Relaxed structures: P63mc AlN(10-10) on Cmc21 Si2N2O(110)

5 cells of AlN(10-10) on 3 of Si2N2O(110), with [0001] along [001]; the film is strained by +0.9% and −2.5% in the plane and +0.5% along its normal. The learned potential PET-MAD placed the film on the substrate, for up to three pairs of terminations. DFT then relaxed up to 6 Å on each side of the interface, with the rest of the substrate held and the rest of the film rigid, and the same atoms of each slab alone.

The interface (70 Al, 118 N, 24 O and 48 Si atoms), relaxed in r2SCAN+rVV10:
260
Lattice="4.8488 0 0 0 15.6522 0 0 0 50.4" pbc="T T F"
N 0.728 2.259 7.26
N 0.728 7.476 7.26
N 0.728 12.693 7.26
Si 2.231 2.621 7.677
Si 2.231 7.838 7.677
Si 2.231 13.056 7.677
O 2.815 4.103 7.787
O 2.815 9.321 7.787
O 2.815 14.538 7.787
N 3.181 1.462 8.419
N 3.181 6.679 8.419
N 3.181 11.897 8.419
Si 0.028 1.683 8.66
Si 0.028 6.901 8.66
Si 0.028 12.118 8.66
Si 2.426 0.007 8.94
Si 2.426 5.224 8.94
Si 2.426 10.442 8.94
N 0.745 0.19 9.228
N 0.745 5.407 9.228
N 0.745 10.624 9.228
O 0.22 2.77 9.895
O 0.22 7.987 9.895
O 0.22 13.204 9.895
Si 4.846 4.314 10.345
Si 4.846 9.531 10.345
Si 4.846 14.749 10.345
N 3.168 4.71 10.404
N 3.168 9.927 10.404
N 3.168 15.145 10.404
N 0.747 4.506 11.884
Si 2.42 4.879 11.948
N 0.747 9.723 11.884
Si 2.42 10.097 11.948
N 0.747 14.941 11.884
Si 2.42 15.314 11.948
O 2.679 1.174 12.478
O 2.679 6.391 12.478
O 2.679 11.609 12.478
N 3.174 3.775 13.039
N 3.174 8.992 13.039
N 3.174 14.21 13.039
Si 4.848 4.005 13.355
Si 4.848 9.223 13.355
Si 4.848 14.44 13.355
Si 2.423 2.328 13.592
Si 2.423 7.545 13.592
Si 2.423 12.763 13.592
N 0.749 2.558 13.908
N 0.749 7.776 13.908
N 0.749 12.993 13.908
O 0.255 5.16 14.469
O 0.255 10.377 14.469
O 0.255 15.595 14.469
Si 4.848 1.455 15.004
Si 4.848 6.672 15.004
Si 4.848 11.89 15.004
N 3.174 1.841 15.069
N 3.174 7.058 15.069
N 3.174 12.275 15.069
N 0.749 1.605 16.546
N 0.749 6.823 16.546
N 0.749 12.04 16.546
Si 2.423 1.991 16.611
Si 2.423 7.208 16.611
Si 2.423 12.426 16.611
O 2.679 3.503 17.146
O 2.679 8.721 17.146
O 2.679 13.938 17.146
N 3.174 0.887 17.707
N 3.174 6.105 17.707
N 3.174 11.322 17.707
Si 4.848 1.118 18.023
Si 4.848 6.335 18.023
Si 4.848 11.553 18.023
Si 2.423 4.658 18.261
Si 2.423 9.875 18.261
Si 2.423 15.093 18.261
N 0.749 4.888 18.577
N 0.749 10.106 18.577
N 0.749 15.323 18.577
O 0.255 2.272 19.137
O 0.255 7.489 19.137
O 0.255 12.707 19.137
Si 4.835 3.789 19.622
N 3.178 4.192 19.713
Si 0.002 8.993 19.698
Si 0.005 14.218 19.689
N 3.174 14.591 19.744
N 3.17 9.386 19.779
N 0.751 3.99 21.118
Si 2.405 4.393 21.225
N 0.756 14.393 21.241
N 0.752 9.074 21.261
Si 2.418 9.531 21.343
Si 2.435 14.772 21.291
O 2.716 0.646 21.772
O 2.614 5.91 21.768
O 2.583 11.081 21.825
N 3.158 3.279 22.289
N 3.186 13.708 22.442
Si 4.836 3.463 22.529
N 3.164 8.444 22.525
Si 2.417 1.824 22.845
Si 0.016 8.655 22.782
Si 0.01 14.015 22.767
Si 2.411 6.936 23.018
Si 2.425 12.237 22.976
N 0.741 2.052 23.078
N 0.741 7.199 23.416
N 0.772 12.578 23.372
O 0.329 4.572 23.637
O 0.356 9.91 23.775
O 0.226 15.278 23.794
Si 4.81 1.173 24.311
N 3.136 1.475 24.355
Si 4.825 5.956 24.378
Si 4.845 11.393 24.366
N 3.177 11.68 24.402
N 3.136 6.273 24.455
N 0.546 1.869 25.912
Al 2.45 1.959 25.988
N 0.543 5.375 25.995
Al 2.447 5.37 26.008
N 0.572 11.429 26.038
Al 2.461 11.464 26.075
N 0.608 8.293 26.266
Al 2.389 8.267 26.316
N 0.61 14.552 26.337
Al 2.374 14.568 26.399
Al 0.009 3.622 26.746
N 2.947 3.653 26.773
Al 0.04 9.846 26.981
N 3.005 9.894 26.979
Al 0.03 12.997 27.019
Al 0.029 0.433 27.081
N 3.004 0.513 27.079
Al 0.02 6.818 27.116
N 3.003 12.972 27.063
N 3.004 6.741 27.155
N 0.538 3.618 28.632
Al 2.442 3.631 28.684
N 0.559 9.895 28.816
Al 2.439 9.886 28.809
N 0.558 12.977 28.847
N 0.562 0.517 28.873
Al 2.436 0.513 28.864
N 0.563 6.729 28.898
Al 2.43 6.735 28.9
Al 2.433 12.99 28.856
Al 0.014 2.093 29.687
N 2.976 2.106 29.689
Al 0.011 5.146 29.691
N 2.976 5.134 29.705
Al 0.018 8.327 29.72
N 2.984 8.328 29.724
Al 0.012 11.433 29.725
N 2.985 11.431 29.724
Al 0.021 14.566 29.713
N 2.982 14.578 29.717
N 0.555 2.053 31.515
Al 2.437 2.053 31.514
N 0.555 5.183 31.515
Al 2.437 5.183 31.514
N 0.555 8.314 31.515
Al 2.437 8.314 31.514
N 0.555 11.444 31.515
Al 2.437 11.444 31.514
N 0.555 14.575 31.515
Al 2.437 14.575 31.514
Al 0.012 0.488 32.412
N 2.979 0.488 32.411
Al 0.012 3.618 32.412
N 2.979 3.619 32.411
Al 0.012 6.748 32.412
N 2.979 6.749 32.411
Al 0.012 9.879 32.412
N 2.979 9.879 32.411
Al 0.012 13.009 32.412
N 2.979 13.01 32.411
N 0.555 0.488 34.214
Al 2.437 0.488 34.213
N 0.555 3.618 34.214
Al 2.437 3.618 34.213
N 0.555 6.748 34.214
Al 2.437 6.749 34.213
N 0.555 9.879 34.214
Al 2.437 9.879 34.213
N 0.555 13.009 34.214
Al 2.437 13.01 34.213
Al 0.012 2.053 35.111
N 2.979 2.053 35.11
Al 0.012 5.183 35.111
N 2.979 5.184 35.11
Al 0.012 8.314 35.111
N 2.979 8.314 35.11
Al 0.012 11.444 35.111
N 2.979 11.445 35.11
Al 0.012 14.575 35.111
N 2.979 14.575 35.11
N 0.555 2.053 36.913
Al 2.437 2.053 36.912
N 0.555 5.183 36.913
Al 2.437 5.183 36.912
N 0.555 8.314 36.913
Al 2.437 8.314 36.912
N 0.555 11.444 36.913
Al 2.437 11.444 36.912
N 0.555 14.575 36.913
Al 2.437 14.575 36.912
Al 0.012 0.488 37.81
N 2.979 0.488 37.809
Al 0.012 3.618 37.81
N 2.979 3.619 37.809
Al 0.012 6.748 37.81
N 2.979 6.749 37.809
Al 0.012 9.879 37.81
N 2.979 9.879 37.809
Al 0.012 13.009 37.81
N 2.979 13.01 37.809
N 0.561 0.487 39.613
Al 2.448 0.487 39.618
N 0.561 3.617 39.613
Al 2.448 3.618 39.618
N 0.561 6.748 39.613
Al 2.448 6.748 39.618
N 0.561 9.878 39.613
Al 2.448 9.879 39.618
N 0.561 13.009 39.613
Al 2.448 13.009 39.618
Al 0.001 2.052 40.466
N 2.978 2.053 40.503
Al 0.001 5.183 40.466
N 2.978 5.183 40.503
Al 0.001 8.313 40.466
N 2.978 8.313 40.503
Al 0.001 11.444 40.466
N 2.978 11.444 40.503
Al 0.001 14.574 40.466
N 2.978 14.574 40.503
N 0.578 2.051 42.312
N 0.578 5.182 42.312
N 0.578 8.312 42.312
N 0.578 11.443 42.312
N 0.578 14.573 42.312
Al 2.46 2.052 42.381
Al 2.46 5.183 42.381
Al 2.46 8.313 42.381
Al 2.46 11.444 42.381
Al 2.46 14.574 42.381
Al 4.744 0.487 42.964
Al 4.744 3.617 42.964
Al 4.744 6.747 42.964
Al 4.744 9.878 42.964
Al 4.744 13.008 42.964
N 2.993 0.486 43.165
N 2.993 3.617 43.165
N 2.993 6.747 43.165
N 2.993 9.878 43.165
N 2.993 13.008 43.165

The strained slab of P63mc AlN(10-10) alone (70 Al and 70 N atoms), relaxed in r2SCAN+rVV10:
140
Lattice="4.8488 0 0 0 15.6522 0 0 0 30.24" pbc="T T F"
N 0.581 2.046 6.61
N 0.581 5.177 6.61
N 0.581 8.307 6.61
N 0.581 11.438 6.61
N 0.581 14.568 6.61
Al 2.331 2.046 6.813
Al 2.331 5.177 6.813
Al 2.331 8.307 6.813
Al 2.331 11.438 6.813
Al 2.331 14.568 6.813
Al 0.047 0.481 7.392
Al 0.047 3.612 7.392
Al 0.047 6.742 7.392
Al 0.047 9.872 7.392
Al 0.047 13.003 7.392
N 3.015 0.481 7.473
N 3.015 3.612 7.473
N 3.015 6.742 7.473
N 3.015 9.872 7.473
N 3.015 13.003 7.473
N 0.565 0.481 9.273
Al 2.436 0.481 9.309
N 0.565 3.612 9.273
Al 2.436 3.612 9.309
N 0.565 6.742 9.273
Al 2.436 6.742 9.309
N 0.565 9.872 9.273
Al 2.436 9.872 9.309
N 0.565 13.003 9.273
Al 2.436 13.003 9.309
Al 0.032 2.046 10.156
N 2.994 2.046 10.169
Al 0.033 5.177 10.156
N 2.994 5.177 10.169
Al 0.032 8.307 10.156
N 2.994 8.307 10.169
Al 0.032 11.438 10.156
N 2.994 11.438 10.169
Al 0.033 14.568 10.156
N 2.994 14.568 10.169
N 0.564 2.046 11.973
Al 2.445 2.047 11.972
N 0.564 5.177 11.973
Al 2.445 5.177 11.972
N 0.564 8.307 11.973
Al 2.445 8.307 11.972
N 0.564 11.438 11.973
Al 2.445 11.438 11.972
N 0.564 14.568 11.973
Al 2.445 14.568 11.972
Al 0.021 0.481 12.87
N 2.987 0.482 12.869
Al 0.021 3.612 12.87
N 2.987 3.612 12.869
Al 0.021 6.742 12.87
N 2.987 6.742 12.869
Al 0.021 9.873 12.87
N 2.987 9.873 12.869
Al 0.021 13.003 12.87
N 2.987 13.003 12.869
N 0.564 0.481 14.672
Al 2.445 0.481 14.671
N 0.564 3.612 14.672
Al 2.445 3.612 14.671
N 0.564 6.742 14.672
Al 2.445 6.742 14.671
N 0.564 9.872 14.672
Al 2.445 9.873 14.671
N 0.564 13.003 14.672
Al 2.445 13.003 14.671
Al 0.021 2.046 15.569
N 2.987 2.047 15.568
Al 0.021 5.177 15.569
N 2.987 5.177 15.568
Al 0.021 8.307 15.569
N 2.987 8.308 15.568
Al 0.021 11.438 15.569
N 2.987 11.438 15.568
Al 0.021 14.568 15.569
N 2.987 14.569 15.568
N 0.564 2.046 17.371
Al 2.445 2.047 17.37
N 0.564 5.177 17.371
Al 2.445 5.177 17.37
N 0.564 8.307 17.371
Al 2.445 8.307 17.37
N 0.564 11.438 17.371
Al 2.445 11.438 17.37
N 0.564 14.568 17.371
Al 2.445 14.568 17.37
Al 0.021 0.481 18.268
N 2.987 0.482 18.267
Al 0.021 3.612 18.268
N 2.987 3.612 18.267
Al 0.021 6.742 18.268
N 2.987 6.742 18.267
Al 0.021 9.873 18.268
N 2.987 9.873 18.267
Al 0.021 13.003 18.268
N 2.987 13.003 18.267
N 0.57 0.481 20.071
Al 2.456 0.481 20.076
N 0.57 3.611 20.071
Al 2.456 3.611 20.076
N 0.57 6.742 20.071
Al 2.456 6.742 20.076
N 0.57 9.872 20.071
Al 2.456 9.872 20.076
N 0.57 13.002 20.071
Al 2.456 13.003 20.076
Al 0.01 2.046 20.924
Al 0.01 5.176 20.924
Al 0.01 8.307 20.924
Al 0.01 11.437 20.924
Al 0.01 14.568 20.924
N 2.987 2.046 20.961
N 2.987 5.177 20.961
N 2.987 8.307 20.961
N 2.987 11.438 20.961
N 2.987 14.568 20.961
N 0.587 2.045 22.77
Al 2.469 2.046 22.839
N 0.587 5.176 22.77
Al 2.469 5.176 22.839
N 0.587 8.306 22.77
Al 2.469 8.307 22.839
N 0.587 11.436 22.77
Al 2.469 11.437 22.839
N 0.587 14.567 22.77
Al 2.469 14.568 22.839
Al 4.753 0.48 23.422
Al 4.753 3.611 23.422
Al 4.753 6.741 23.422
Al 4.753 9.872 23.422
Al 4.753 13.002 23.422
N 3.001 0.48 23.623
N 3.001 3.61 23.623
N 3.001 6.741 23.623
N 3.001 9.871 23.623
N 3.001 13.002 23.623
